Relaxed structures from a DFT study of interstitial C near the interface of SiO2 on 4H-SiC(1-100)

They can include metastable forms and reference structures, such as a clean host or a free molecule. Learned potentials proposed many of the starting structures, and made any amorphous part.

A periodic cell (C81H4O69Si112, charge -2), relaxed in r2SCAN:
266
Lattice="12.3112 0 0 0 10.0772 0 -0.1149 0.7693 25.09" pbc="T T T"
C 4.617 7.198 0.144
Si 7.631 5.179 0.189
Si 4.541 5.282 0.159
C 7.769 7.083 0.203
C 1.503 7.191 0.233
H 3.053 10.037 0.158
Si 10.762 5.152 0.341
Si 1.492 5.301 0.307
C 10.752 7.044 0.365
C 6.085 4.583 1.044
Si 6.173 7.78 1.05
Si -0.002 2.659 1.148
Si 6.11 2.699 1.128
Si 3.042 2.79 1.111
C 9.165 4.55 1.115
Si 3.071 7.771 1.122
C 6.18 9.663 1.146
Si 9.197 2.706 1.215
C 0.002 4.545 1.161
C 3.05 4.684 1.168
Si 9.226 7.768 1.194
Si 12.293 7.769 1.175
C 3.059 9.639 1.182
C 12.248 9.648 1.179
C 9.206 9.663 1.165
Si 1.515 0.203 2.03
Si 4.607 0.212 2.014
C 1.544 2.095 2.014
C 4.565 2.11 1.991
Si 7.678 0.198 2.081
Si 10.737 0.196 2.086
C 7.646 2.095 2.054
C 10.757 2.09 2.056
C 6.163 7.125 2.84
Si -0.013 5.209 2.94
Si 6.124 5.225 2.87
Si 9.195 5.221 2.909
Si 3.065 5.258 2.935
C -0.01 7.111 2.927
C 3.072 7.147 2.901
C 9.221 7.117 2.936
Si 1.532 2.715 3.805
Si 4.588 2.719 3.792
Si 7.666 2.715 3.822
Si 10.757 2.712 3.826
C 1.532 4.604 3.817
C 4.601 4.609 3.793
C 7.659 4.603 3.787
C 10.742 4.6 3.8
Si 7.678 7.744 3.806
Si 10.763 7.741 3.828
Si 1.532 7.756 3.811
Si 4.619 7.761 3.776
C 1.518 9.644 3.801
C 4.612 9.65 3.788
C 7.683 9.633 3.83
C 10.751 9.63 3.836
Si -0.013 0.194 4.709
Si 3.065 0.193 4.691
Si 6.139 0.196 4.703
Si 9.218 0.191 4.726
C -0.01 2.09 4.688
C 3.061 2.089 4.686
C 6.127 2.09 4.68
C 9.215 2.088 4.701
Si 1.528 5.234 5.597
Si 4.609 5.235 5.581
Si 7.675 5.233 5.583
Si 10.752 5.232 5.59
C 1.534 7.129 5.579
C 4.616 7.132 5.553
C 7.682 7.126 5.571
C 10.763 7.124 5.589
Si -0.016 2.717 6.472
Si 3.062 2.714 6.47
Si 6.143 2.715 6.463
Si 9.223 2.715 6.489
C -0.015 4.604 6.457
C 3.071 4.604 6.476
C 6.138 4.602 6.457
C 9.216 4.603 6.467
Si 3.076 7.75 6.47
Si -0.008 7.751 6.481
Si 6.15 7.752 6.468
Si 9.222 7.751 6.481
C -0.01 9.64 6.472
C 3.065 9.639 6.461
C 6.147 9.641 6.465
C 9.227 9.64 6.484
C 1.517 2.088 7.345
C 4.605 2.086 7.324
C 7.679 2.092 7.347
C 10.772 2.096 7.368
Si 1.524 10.27 7.367
Si 4.607 10.268 7.353
Si 7.687 10.275 7.371
Si 10.769 10.278 7.381
Si -0.026 5.232 8.249
C -0.008 7.127 8.243
C 3.079 7.125 8.243
C 6.158 7.124 8.223
C 9.226 7.128 8.238
Si 3.075 5.229 8.275
Si 6.152 5.23 8.251
Si 9.223 5.229 8.273
Si 1.507 2.706 9.129
Si 4.62 2.713 9.095
Si 7.691 2.731 9.139
C 1.509 4.595 9.122
C 7.668 4.614 9.124
C 10.778 4.617 9.144
Si 1.53 7.749 9.134
Si 4.638 7.737 9.131
Si 7.692 7.749 9.144
Si 10.757 7.753 9.145
C 1.522 9.637 9.137
C 4.615 9.624 9.11
C 7.696 9.64 9.126
C 10.777 9.647 9.141
Si 10.768 2.734 9.172
C 4.624 4.599 9.154
C 3.072 2.055 9.921
C 6.132 2.082 9.972
C 9.226 2.092 9.998
Si 3.08 10.234 10.006
Si 6.154 10.276 10.001
Si 9.236 10.303 10.028
C 0.007 2.106 10.096
Si -0.012 10.28 10.069
Si 1.482 5.236 10.899
C 1.531 7.13 10.903
C 4.67 7.113 10.899
C 7.697 7.142 10.905
C 10.744 7.144 10.908
Si 4.668 5.217 10.982
Si 7.73 5.223 10.96
Si 10.693 5.232 10.991
Si 3.058 2.701 11.634
C 3.033 4.591 11.718
C 9.209 4.579 11.744
Si 6.105 2.681 11.755
Si 9.234 2.774 11.795
Si 3.124 7.699 11.752
Si -0.035 7.76 11.764
Si 6.188 7.803 11.804
Si 9.223 7.828 11.788
C 3.091 9.57 11.783
C 6.155 9.684 11.753
C 9.247 9.706 11.784
Si -0.003 2.76 11.932
C 6.196 4.549 11.89
C -0.042 4.652 11.899
C -0.011 9.623 11.855
C 4.532 2.094 12.629
C 7.66 2.11 12.639
C 1.629 2.03 12.663
C 10.753 2.087 12.698
Si 1.573 10.203 12.67
Si 4.617 10.274 12.655
Si 7.691 10.271 12.717
Si 10.757 10.297 12.761
O 3.256 6.932 13.211
O 12.217 7.12 13.272
Si 2.937 5.341 13.415
O 6.321 7.424 13.387
O 9.14 7.566 13.382
Si 0.03 5.522 13.589
H 10.671 2.479 13.722
Si 7.014 4.519 13.674
O 7.525 2.929 13.84
O 2.131 2.431 13.999
O 7.667 9.479 14.122
H 4.633 9.8 14.055
Si 3.764 2.77 14.172
O 1.514 5.26 14.151
O 1.707 9.649 14.194
O 3.859 4.396 14.329
Si 7.709 7.742 14.339
O 10.815 9.843 14.345
C 8.101 5.845 14.461
O 11.414 5.154 14.852
O 6.135 4.565 15.06
O 8.954 5.346 15.176
O 4.294 2.153 15.556
Si 1.702 8.955 15.645
O 2.73 7.691 15.773
Si 11.123 9.422 15.877
O 7.519 7.934 16.006
O 0.171 8.518 15.962
Si 11.289 4.739 16.404
O 10.967 3.144 16.464
Si 5.983 5.031 16.569
O 5.018 6.35 16.567
O 9.9 8.701 16.621
O 2.212 10.07 16.729
O 11.458 0.639 16.784
Si 3.921 7.471 16.867
Si 4.15 2.815 17.026
O 2.873 3.805 17.062
O 0.44 4.944 17.139
Si 8.425 8.393 17.241
O 4.537 8.978 17.15
O 7.386 5.253 17.288
O 5.368 3.779 17.419
O 10.236 5.481 17.371
Si 11.62 2.057 17.461
Si 3.484 10.1 17.736
O 0.855 2.426 17.77
Si 1.479 3.923 17.834
O 4.05 1.514 17.99
Si 8.762 5.569 18.037
O 7.737 9.698 18.003
O 3.17 7.054 18.257
O 8.599 7.179 18.363
O 10.941 2.148 18.929
O 8.796 4.4 19.21
O 3.056 9.547 19.208
O 1.795 4.344 19.372
Si 7.997 10.224 19.524
Si 3.286 7.981 19.575
O 9.573 9.807 19.637
O 7.857 1.796 19.841
O 4.792 7.794 20.136
Si 8.523 3.265 20.346
O 11.693 8.167 20.362
Si 11.24 2.173 20.518
O 2.087 7.549 20.547
O 7.003 9.321 20.507
Si 10.665 9.387 20.74
Si 1.181 4.338 20.86
O 11.524 0.657 21.04
O 0.176 3.08 20.996
O 9.882 2.81 21.123
O 0.348 5.724 21.083
Si 0.588 7.329 21.094
Si 6.092 8.066 21.054
O 6.909 6.667 21.229
O 7.749 4.164 21.499
O 2.417 4.143 21.934
O 9.673 8.988 21.947
Si 7.777 5.652 22.163
O 9.22 6.435 22.345
O 5.476 8.321 22.524
O 0.595 7.896 22.598
Si 9.363 7.9 23.062
O 2.935 8.971 23.108
Si 2.742 4.515 23.474
Si 1.406 8.796 23.644
Si 4.474 8.929 23.607
O 4.097 5.424 23.735
O 7.292 5.497 23.716
O 0.776 10.314 23.674
O 4.976 10.494 23.722
O 7.655 0.909 23.846
O 10.503 0.881 23.878
O 1.464 5.434 23.894
O 7.989 8.254 23.898
H 10.705 5.509 24.019
O 10.64 8.134 24.039
Si 6.179 1.121 24.544
Si 11.992 1.048 24.554
Si 9.079 1.215 24.59
O 2.865 3.268 24.55
O 5.966 2.732 24.734
O -0.082 2.667 24.752
O 9.089 2.837 24.8

A periodic cell (C81H4O69Si112, charge -2), relaxed in r2SCAN:
266
Lattice="12.3112 0 0 0 10.0772 0 -0.1149 0.7693 25.09" pbc="T T T"
C 4.62 7.199 0.147
Si 7.639 5.175 0.18
Si 4.544 5.283 0.153
C 7.774 7.08 0.199
C 1.508 7.197 0.231
H 3.062 10.042 0.161
Si 10.768 5.155 0.342
Si 1.497 5.306 0.308
C 10.757 7.047 0.362
C 6.091 4.585 1.038
Si 6.117 2.701 1.128
Si 3.048 2.794 1.107
C 9.171 4.552 1.116
Si 3.077 7.775 1.124
Si 6.181 7.781 1.05
C 6.188 9.665 1.148
Si 0.005 2.664 1.152
Si 9.205 2.709 1.219
C 0.009 4.549 1.164
C 3.057 4.687 1.166
Si 9.231 7.77 1.193
Si 12.298 7.774 1.175
C 3.067 9.643 1.184
C 9.213 9.665 1.168
C 12.255 9.653 1.181
Si 1.523 0.208 2.032
Si 4.616 0.216 2.017
C 1.553 2.1 2.015
C 4.573 2.114 1.991
Si 7.685 0.201 2.085
Si 10.744 0.199 2.09
C 7.653 2.098 2.057
C 10.764 2.094 2.06
C 6.174 7.129 2.841
Si -0.004 5.215 2.943
Si 6.135 5.229 2.868
Si 9.203 5.225 2.91
Si 3.076 5.263 2.935
C -0.002 7.116 2.928
C 9.23 7.122 2.937
C 3.084 7.152 2.902
Si 1.544 2.721 3.807
Si 4.599 2.724 3.795
Si 7.675 2.72 3.827
Si 10.766 2.717 3.83
C 1.545 4.61 3.817
C 4.614 4.615 3.793
C 7.668 4.608 3.79
C 10.751 4.605 3.802
Si 7.688 7.749 3.809
Si 10.771 7.746 3.831
Si 1.544 7.762 3.81
Si 4.633 7.766 3.778
C 7.692 9.638 3.836
C 10.76 9.636 3.841
C 1.529 9.65 3.804
C 4.624 9.656 3.793
Si -0.003 0.2 4.713
Si 3.077 0.2 4.695
Si 6.151 0.202 4.712
Si 9.227 0.196 4.734
C 0.001 2.095 4.689
C 3.074 2.096 4.69
C 6.138 2.097 4.688
C 9.223 2.094 4.707
Si 1.545 5.241 5.597
Si 4.626 5.242 5.583
Si 7.686 5.239 5.589
Si 10.762 5.238 5.593
C 1.55 7.136 5.575
C 4.634 7.14 5.555
C 7.694 7.133 5.576
C 10.773 7.131 5.592
Si -0.001 2.722 6.472
Si 3.08 2.722 6.475
Si 6.157 2.724 6.474
Si 9.234 2.722 6.497
C 0.001 4.609 6.451
C 3.09 4.612 6.478
C 6.152 4.611 6.468
C 9.226 4.611 6.473
Si 0.007 7.758 6.475
Si 3.094 7.758 6.466
Si 6.166 7.76 6.479
Si 9.232 7.757 6.491
C 0.001 9.647 6.477
C 3.081 9.648 6.465
C 6.162 9.65 6.477
C 9.237 9.647 6.494
C 1.533 2.095 7.345
C 4.622 2.098 7.339
C 7.691 2.102 7.363
C 10.786 2.1 7.368
Si 1.538 10.279 7.368
Si 4.621 10.28 7.364
Si 7.702 10.284 7.389
Si 10.779 10.284 7.39
Si -0.006 5.238 8.238
C 0.014 7.134 8.228
C 3.103 7.136 8.236
C 6.176 7.135 8.239
Si 3.099 5.24 8.278
Si 6.17 5.24 8.268
Si 9.236 5.237 8.282
C 9.237 7.137 8.253
Si 1.527 2.713 9.127
Si 4.639 2.729 9.114
C 1.531 4.602 9.11
C 7.684 4.626 9.149
C 10.799 4.616 9.127
Si 1.553 7.759 9.116
Si 4.651 7.752 9.137
Si 10.784 7.761 9.133
C 1.538 9.646 9.137
C 4.631 9.641 9.122
Si 7.709 2.743 9.159
Si 10.785 2.733 9.17
C 4.644 4.615 9.177
Si 7.705 7.761 9.174
C 7.709 9.652 9.151
C 10.787 9.653 9.155
C 3.09 2.066 9.931
C 6.151 2.112 10.007
C 9.247 2.093 10.01
Si 3.093 10.246 10.015
Si 6.168 10.306 10.019
C 0.027 2.106 10.086
Si 0.004 10.283 10.072
Si 9.248 10.297 10.068
Si 1.507 5.247 10.881
C 1.562 7.141 10.87
C 4.679 7.136 10.907
C 10.798 7.141 10.875
Si 4.691 5.239 11.017
Si 7.747 5.238 11
Si 10.727 5.235 10.959
C 7.699 7.158 10.954
Si 3.071 2.715 11.645
C 3.043 4.605 11.726
C 9.251 4.609 11.736
Si 0.009 7.76 11.741
Si 6.127 2.716 11.803
Si 9.261 2.803 11.794
Si 3.127 7.711 11.755
Si 9.283 7.78 11.788
Si 6.171 7.852 11.817
C 3.101 9.583 11.795
C 6.166 9.73 11.767
Si 0.018 2.763 11.912
C -0.014 4.647 11.856
C 0 9.626 11.86
C 9.253 9.687 11.853
C 6.222 4.583 11.962
C 1.639 2.034 12.663
C 4.541 2.12 12.654
C 10.776 2.106 12.683
C 7.702 2.165 12.673
Si 1.578 10.207 12.681
Si 4.621 10.301 12.672
Si 7.689 10.302 12.778
Si 10.777 10.322 12.776
O 3.207 6.938 13.213
O 0.041 7.083 13.223
Si 2.9 5.347 13.427
O 6.139 7.54 13.421
Si 0.025 5.484 13.545
H 10.707 2.494 13.708
C 9.218 7.511 13.68
O 7.715 3.05 13.842
Si 6.993 4.57 13.799
O 2.125 2.437 14.001
H 4.625 9.832 14.072
Si 3.753 2.791 14.192
O 1.483 5.208 14.173
O 7.569 9.515 14.182
O 1.682 9.636 14.202
O 3.834 4.42 14.344
O 7.73 5.906 14.272
O 10.157 7.315 14.438
Si 7.502 7.718 14.389
O 10.812 9.949 14.379
O 11.338 4.976 14.719
O 6.069 4.286 15.118
O 4.228 2.152 15.586
Si 1.63 8.912 15.639
O 2.653 7.643 15.779
O 0.098 8.46 15.932
Si 11.059 9.385 15.88
O 7.405 7.825 16.039
Si 11.217 4.633 16.288
O 10.927 3.039 16.422
O 4.961 6.303 16.463
Si 5.889 4.953 16.551
O 9.784 8.793 16.655
O 2.132 10.017 16.739
O 11.48 0.551 16.843
Si 3.878 7.428 16.833
O 2.776 3.807 17.049
O 10 5.396 17.011
Si 4.049 2.803 17.055
O 0.301 4.909 17.119
O 4.477 8.947 17.111
O 7.31 5.205 17.22
Si 8.346 8.353 17.237
Si 11.589 1.993 17.461
O 5.245 3.782 17.494
Si 3.418 10.058 17.722
O 0.806 2.412 17.787
Si 1.385 3.925 17.825
Si 8.688 5.511 17.948
O 3.945 1.487 17.997
O 7.634 9.628 18.025
O 3.191 6.991 18.251
O 8.582 7.11 18.322
O 10.893 2.138 18.919
O 8.805 4.361 19.13
O 3.022 9.488 19.195
O 1.702 4.38 19.353
Si 7.954 10.2 19.52
Si 3.273 7.929 19.565
O 9.53 9.777 19.619
O 7.835 1.782 19.811
O 4.774 7.771 20.146
Si 8.509 3.254 20.302
O 11.671 8.155 20.355
Si 11.212 2.163 20.504
O 2.064 7.488 20.525
O 6.971 9.324 20.533
Si 10.635 9.374 20.719
Si 1.136 4.342 20.862
O 11.493 0.646 21.015
O 0.149 3.067 20.989
O 9.855 2.808 21.104
O 0.294 5.718 21.115
Si 0.565 7.319 21.095
Si 6.072 8.055 21.064
O 6.906 6.668 21.225
O 7.745 4.18 21.441
O 2.387 4.15 21.924
O 9.659 8.989 21.942
Si 7.782 5.651 22.148
O 9.223 6.435 22.333
O 5.465 8.3 22.536
O 0.596 7.915 22.586
Si 9.361 7.898 23.058
O 2.937 8.977 23.107
Si 2.734 4.52 23.465
Si 1.408 8.803 23.641
Si 4.474 8.929 23.614
O 4.092 5.428 23.726
O 7.308 5.483 23.705
O 0.781 10.322 23.674
O 4.987 10.491 23.72
O 7.663 0.909 23.848
O 10.51 0.885 23.879
O 1.461 5.443 23.894
O 7.988 8.251 23.893
H 10.712 5.512 24.02
O 10.64 8.134 24.034
Si 6.187 1.121 24.546
O 2.864 3.275 24.544
Si 11.997 1.054 24.558
Si 9.086 1.217 24.593
O 5.973 2.731 24.734
O -0.078 2.673 24.755
O 9.095 2.84 24.804

A periodic cell (C81H4O69Si112, charge -2), relaxed in r2SCAN:
266
Lattice="12.3112 0 0 0 10.0772 0 -0.1149 0.7693 25.09" pbc="T T T"
C 4.617 7.196 0.149
Si 7.633 5.177 0.189
Si 4.542 5.281 0.162
C 7.771 7.081 0.205
C 1.503 7.188 0.235
H 3.055 10.035 0.163
Si 10.763 5.15 0.343
Si 1.492 5.298 0.308
C 10.753 7.042 0.367
C 6.087 4.581 1.044
Si 6.111 2.697 1.132
Si 3.043 2.787 1.111
C 9.166 4.547 1.117
Si 3.071 7.768 1.127
Si 6.175 7.778 1.055
Si -0.001 2.656 1.152
Si 9.198 2.703 1.22
C 0.003 4.542 1.162
C 3.051 4.681 1.169
Si 9.226 7.765 1.198
Si 12.293 7.766 1.18
C 3.06 9.636 1.187
C 12.249 9.645 1.183
C 6.182 9.661 1.152
C 9.207 9.66 1.171
Si 1.517 0.201 2.035
Si 4.608 0.209 2.02
C 1.546 2.093 2.016
C 4.566 2.107 1.993
Si 7.679 0.196 2.088
Si 10.738 0.193 2.092
C 7.648 2.092 2.058
C 10.758 2.087 2.06
C 6.166 7.122 2.844
Si -0.011 5.206 2.942
Si 6.126 5.222 2.873
Si 9.197 5.217 2.912
Si 3.066 5.255 2.938
C -0.009 7.108 2.931
C 3.075 7.143 2.904
C 9.223 7.114 2.94
Si 1.535 2.712 3.809
Si 4.59 2.715 3.797
Si 7.668 2.711 3.827
Si 10.758 2.708 3.83
C 1.532 4.601 3.819
C 4.604 4.606 3.794
C 7.661 4.599 3.789
C 10.745 4.596 3.801
Si 7.68 7.74 3.812
Si 10.763 7.737 3.834
Si 1.535 7.753 3.813
Si 4.622 7.757 3.782
C 1.521 9.641 3.806
C 4.614 9.646 3.794
C 7.684 9.629 3.837
C 10.753 9.627 3.842
Si -0.011 0.19 4.715
Si 3.068 0.19 4.698
Si 6.142 0.192 4.712
Si 9.219 0.187 4.734
C -0.008 2.086 4.691
C 3.065 2.086 4.691
C 6.129 2.086 4.685
C 9.216 2.084 4.705
Si 1.529 5.229 5.6
Si 4.612 5.231 5.584
Si 7.677 5.228 5.587
Si 10.754 5.227 5.592
C 1.539 7.125 5.578
C 4.621 7.129 5.558
C 7.683 7.122 5.576
C 10.763 7.12 5.594
Si -0.013 2.711 6.475
Si 3.068 2.711 6.477
Si 6.146 2.711 6.47
Si 9.224 2.711 6.494
C -0.015 4.598 6.464
C 3.071 4.601 6.473
C 6.141 4.598 6.458
C 9.222 4.598 6.466
Si -0.002 7.745 6.478
Si 3.081 7.747 6.473
Si 6.153 7.748 6.479
Si 9.22 7.745 6.491
C -0.007 9.634 6.477
C 3.071 9.637 6.468
C 6.15 9.637 6.475
C 9.228 9.635 6.492
C 1.52 2.083 7.345
C 4.612 2.085 7.335
C 7.681 2.086 7.356
C 10.774 2.088 7.369
Si 1.529 10.267 7.371
Si 4.612 10.268 7.366
Si 7.69 10.27 7.384
Si 10.77 10.272 7.386
C 0.003 7.118 8.232
C 3.085 7.123 8.244
C 6.161 7.12 8.236
Si -0.027 5.223 8.259
Si 3.079 5.226 8.273
Si 6.154 5.223 8.254
Si 9.224 5.222 8.272
C 9.223 7.122 8.252
Si 1.512 2.702 9.128
Si 4.634 2.717 9.111
C 1.512 4.591 9.125
C 4.618 4.602 9.143
C 7.682 4.61 9.113
Si 1.538 7.743 9.131
Si 4.639 7.739 9.141
Si 10.774 7.743 9.126
C 1.527 9.632 9.142
C 4.622 9.627 9.126
C 7.697 9.632 9.144
C 10.781 9.635 9.147
Si 7.689 2.726 9.151
Si 10.77 2.716 9.173
C 10.769 4.601 9.159
Si 7.683 7.743 9.173
C 3.076 2.053 9.917
C 6.145 2.09 10.009
C 9.231 2.063 10.002
Si 3.083 10.234 10.017
Si 6.161 10.293 10.021
Si 9.239 10.268 10.047
C 0.01 2.097 10.09
Si -0.006 10.272 10.069
Si 1.493 5.232 10.904
C 1.54 7.126 10.896
C 4.663 7.125 10.906
C 10.777 7.127 10.867
Si 4.693 5.218 10.981
Si 7.684 5.21 10.958
Si 10.683 5.219 11.006
C 7.675 7.138 10.959
Si 3.059 2.708 11.623
C 3.044 4.593 11.726
Si 9.232 2.746 11.779
Si 6.119 2.758 11.814
C 6.2 4.582 11.829
C 9.168 4.557 11.767
Si -0.018 7.748 11.757
Si 3.121 7.695 11.763
Si 9.262 7.745 11.758
C 3.092 9.571 11.803
C 9.251 9.641 11.832
C 6.169 9.706 11.779
Si -0.003 2.752 11.92
C -0.041 4.644 11.899
Si 6.143 7.818 11.85
C -0.008 9.613 11.854
C 1.623 2.031 12.645
C 4.527 2.111 12.615
C 7.684 2.148 12.697
C 10.753 2.073 12.684
Si 1.567 10.205 12.679
Si 4.616 10.304 12.661
Si 7.706 10.293 12.726
Si 10.766 10.283 12.758
O 3.241 6.929 13.222
O 9.464 7.074 13.237
O -0.031 7.109 13.266
Si 2.972 5.33 13.432
O 6.029 7.613 13.498
Si 0.063 5.509 13.585
H 10.661 2.465 13.707
Si 7.642 4.745 13.731
O 7.764 3.026 13.863
O 2.114 2.464 13.97
C 8.384 6.483 13.952
Si 3.753 2.772 14.139
O 7.724 9.463 14.146
H 4.626 9.861 14.071
O 1.54 5.231 14.16
O 1.647 9.658 14.213
O 10.778 9.843 14.345
O 3.906 4.388 14.363
Si 7.311 7.9 14.512
O 6.365 4.896 14.821
O 11.43 5.118 14.83
O 8.837 5.404 14.767
O 4.218 2.071 15.503
Si 1.621 8.959 15.663
O 2.622 7.675 15.792
Si 11.011 9.408 15.881
O 0.081 8.54 15.996
O 7.186 7.971 16.147
Si 6.011 5.079 16.349
Si 11.264 4.712 16.372
O 10.912 3.123 16.453
O 4.936 6.323 16.454
O 9.711 8.667 16.493
O 2.159 10.067 16.743
O 11.276 0.602 16.85
Si 3.87 7.451 16.824
Si 4.147 2.802 16.942
O 2.868 3.784 17.077
O 5.41 3.762 17.115
O 4.494 8.966 17.07
O 0.389 4.902 17.162
O 7.35 5.279 17.213
O 10.137 5.496 17.216
Si 8.297 8.396 17.26
Si 11.564 2.038 17.455
O 0.823 2.372 17.685
Si 3.478 10.104 17.692
Si 1.452 3.867 17.815
O 4.078 1.514 17.936
Si 8.711 5.564 17.978
O 7.692 9.723 18.03
O 3.192 7.047 18.256
O 8.549 7.173 18.341
O 10.954 2.2 18.946
O 8.777 4.403 19.157
O 3.093 9.56 19.178
O 1.755 4.265 19.362
Si 7.985 10.247 19.548
Si 3.304 7.997 19.558
O 9.561 9.819 19.635
O 7.848 1.818 19.839
O 4.805 7.811 20.133
Si 8.513 3.292 20.325
O 11.696 8.189 20.357
Si 11.23 2.2 20.538
O 2.093 7.59 20.528
O 7 9.349 20.536
Si 10.658 9.401 20.74
Si 1.177 4.335 20.861
O 11.504 0.678 21.042
O 0.369 5.742 21.048
O 9.864 2.845 21.118
O 0.155 3.098 21.055
Si 0.6 7.349 21.079
Si 6.091 8.083 21.066
O 6.919 6.693 21.231
O 7.739 4.196 21.468
O 2.422 4.156 21.927
O 9.672 8.993 21.947
Si 7.781 5.67 22.161
O 9.228 6.441 22.343
O 5.47 8.321 22.534
O 0.602 7.894 22.59
Si 9.369 7.905 23.065
O 2.933 8.974 23.115
Si 2.744 4.517 23.473
Si 1.404 8.793 23.647
Si 4.471 8.931 23.618
O 4.098 5.426 23.735
O 7.298 5.499 23.713
O 0.771 10.309 23.674
O 4.976 10.495 23.728
O 7.655 0.906 23.851
O 10.502 0.88 23.882
O 1.463 5.434 23.894
O 7.993 8.254 23.899
H 10.705 5.51 24.02
O 10.647 8.137 24.041
O 2.866 3.269 24.548
Si 11.991 1.045 24.559
Si 6.18 1.12 24.551
Si 9.078 1.212 24.597
O 5.968 2.731 24.737
O -0.082 2.664 24.756
O 9.088 2.835 24.804
